Relaxed structures: Fm-3m Al(111) on P21 HfZrO4(10-2) [ferroelectric hafnia (210)]

8 cells of Al(111) on 1 of HfZrO4(10-2), with [1-21] along [010]; the film is strained by +3.9% and +1.0% in the plane and −1.7% along its normal. The learned potential PET-MAD placed the film on the substrate, for up to three pairs of terminations. DFT then relaxed up to 6 Å on each side of the interface, with the rest of the substrate held and the rest of the film rigid, and the same atoms of each slab alone.

The interface (Al48Hf16O64Zr16), relaxed in r2SCAN+rVV10:
144
Lattice="5.0603 0 0 0 11.3616 0 0 0 44.8" pbc="T T F"
O 1.368 4.872 6.644
O 1.587 10.679 6.687
Zr 2.374 6.415 7.321
Hf 0.441 0.662 7.512
O 1.16 8.015 7.466
O 1.599 2.275 7.636
O 3.64 8.148 7.635
O 4.154 2.334 7.715
O 4.137 5.685 8.035
Zr 0.257 3.958 8.073
Hf 2.388 9.625 8.195
O 4.069 10.917 8.383
O 1.582 6.122 9.146
Hf 4.942 7.504 9.057
O 1.514 0.152 9.194
Zr 2.731 2.023 9.333
O 1.373 3.62 9.78
O 1.186 8.995 9.883
O 3.886 3.712 9.977
O 3.704 9.056 10.076
O 4.38 1.262 10.396
Zr 4.965 10.682 10.433
Hf 2.571 5.185 10.732
O 4.27 6.402 10.687
O 1.856 1.8 11.428
Hf 0.066 2.923 11.485
O 1.8 6.89 11.772
Zr 2.492 8.789 11.766
O 1.254 10.521 12.092
O 3.782 10.608 12.239
O 1.252 4.476 12.256
O 3.784 4.562 12.402
Zr 5.04 6.275 12.72
O 4.362 8.197 12.69
Hf 2.516 0.738 13.021
O 4.335 1.874 13.018
O 1.805 8.74 13.803
Hf 5.046 9.876 13.8
O 1.832 2.416 14.132
Zr 2.51 4.338 14.101
O 1.254 6.051 14.419
O 1.252 0.006 14.583
O 3.782 6.138 14.566
O 3.784 0.092 14.729
Zr 5.04 1.806 15.047
O 4.362 3.728 15.017
Hf 2.516 7.629 15.348
O 4.335 8.765 15.345
O 1.805 4.27 16.131
Hf 5.046 5.406 16.128
Zr 2.51 11.23 16.428
O 1.832 9.308 16.459
O 1.254 1.581 16.747
O 3.782 1.668 16.893
O 1.252 6.898 16.91
O 3.784 6.984 17.057
O 4.362 10.619 17.344
Zr 5.04 8.697 17.375
Hf 2.516 3.16 17.675
O 4.335 4.296 17.672
Hf 5.046 0.936 18.455
O 1.805 11.162 18.458
O 1.832 4.838 18.786
Zr 2.51 6.76 18.756
O 1.254 8.473 19.074
O 1.252 2.428 19.237
O 3.782 8.56 19.22
O 3.785 2.55 19.437
Zr 5.056 4.24 19.724
O 4.324 6.139 19.714
Hf 2.55 10.091 19.991
O 4.354 11.241 20.032
O 1.744 6.632 20.79
Hf 0.008 7.833 20.774
O 1.833 0.41 21.099
Zr 2.484 2.322 21.097
O 1.217 3.943 21.388
O 1.306 9.328 21.494
O 3.752 4.104 21.68
O 3.856 9.414 21.678
Zr 0.079 11.094 22.1
O 4.133 1.612 22.245
Hf 2.478 5.601 22.392
O 4.186 6.879 22.381
O 1.575 2.145 23.162
Hf 4.958 3.368 23.242
Zr 2.689 9.157 23.344
O 1.685 7.369 23.389
O 1.11 4.915 23.715
O 1.443 10.711 23.699
O 3.959 10.831 23.782
Hf 2.708 0.921 24.277
O 3.688 5.066 24.276
Zr 0.04 6.643 24.294
O 4.071 2.387 24.814
O 3.884 8.252 24.785
Al 3.447 5.146 26.18
Al 3.761 8.141 26.613
Al 3.916 2.462 26.653
Al 1.364 1.025 26.926
Al 1.307 9.568 26.922
Al 3.845 10.963 26.949
Al 1.279 3.826 26.956
Al 1.252 6.734 26.984
Al 4.633 3.912 29.113
Al 2.138 5.293 29.142
Al 4.627 6.706 29.128
Al 2.173 8.136 29.141
Al 4.691 1.063 29.152
Al 2.186 2.447 29.153
Al 4.687 9.527 29.157
Al 2.152 10.983 29.18
Al 3.01 1.035 31.414
Al 0.48 2.455 31.414
Al 3.01 3.875 31.414
Al 0.48 5.296 31.414
Al 3.01 6.716 31.414
Al 0.48 8.136 31.414
Al 3.01 9.556 31.414
Al 0.48 10.976 31.414
Al 1.324 1.035 33.671
Al 3.854 2.455 33.671
Al 1.324 3.875 33.671
Al 3.854 5.296 33.671
Al 1.324 6.716 33.671
Al 3.854 8.136 33.671
Al 1.324 9.556 33.671
Al 3.854 10.976 33.671
Al 4.71 1.031 35.923
Al 2.18 2.451 35.923
Al 4.71 3.872 35.923
Al 2.18 5.292 35.923
Al 4.71 6.712 35.923
Al 2.18 8.132 35.923
Al 4.71 9.552 35.923
Al 2.18 10.973 35.923
Al 3.031 1.025 38.208
Al 0.501 2.445 38.208
Al 3.031 3.865 38.208
Al 0.501 5.286 38.208
Al 3.031 6.706 38.208
Al 0.501 8.126 38.208
Al 3.031 9.546 38.208
Al 0.501 10.966 38.208

The strained slab of Fm-3m Al(111) alone (Al48), relaxed in r2SCAN+rVV10:
48
Lattice="5.0603 0 0 0 11.3616 0 0 0 25.6" pbc="T T F"
Al 1.317 0.982 7.135
Al 3.847 2.402 7.135
Al 1.317 3.822 7.135
Al 3.847 5.242 7.135
Al 1.317 6.663 7.135
Al 3.847 8.083 7.135
Al 1.317 9.503 7.135
Al 3.847 10.923 7.135
Al 4.698 0.989 9.419
Al 2.168 2.409 9.419
Al 4.698 3.829 9.419
Al 2.168 5.25 9.419
Al 4.698 6.67 9.419
Al 2.168 8.09 9.419
Al 4.698 9.51 9.419
Al 2.168 10.93 9.419
Al 3.025 0.992 11.671
Al 0.495 2.413 11.671
Al 3.025 3.833 11.671
Al 0.495 5.253 11.671
Al 3.025 6.673 11.671
Al 0.495 8.094 11.671
Al 3.025 9.514 11.671
Al 0.495 10.934 11.671
Al 1.338 0.992 13.928
Al 3.868 2.413 13.928
Al 1.338 3.833 13.928
Al 3.868 5.253 13.928
Al 1.338 6.673 13.928
Al 3.868 8.094 13.928
Al 1.338 9.514 13.928
Al 3.868 10.934 13.928
Al 4.725 0.989 16.18
Al 2.195 2.409 16.18
Al 4.725 3.829 16.18
Al 2.195 5.249 16.18
Al 4.725 6.669 16.18
Al 2.195 8.09 16.18
Al 4.725 9.51 16.18
Al 2.195 10.93 16.18
Al 3.046 0.983 18.465
Al 0.516 2.403 18.465
Al 3.046 3.823 18.465
Al 0.516 5.243 18.465
Al 3.046 6.663 18.465
Al 0.516 8.084 18.465
Al 3.046 9.504 18.465
Al 0.516 10.924 18.465
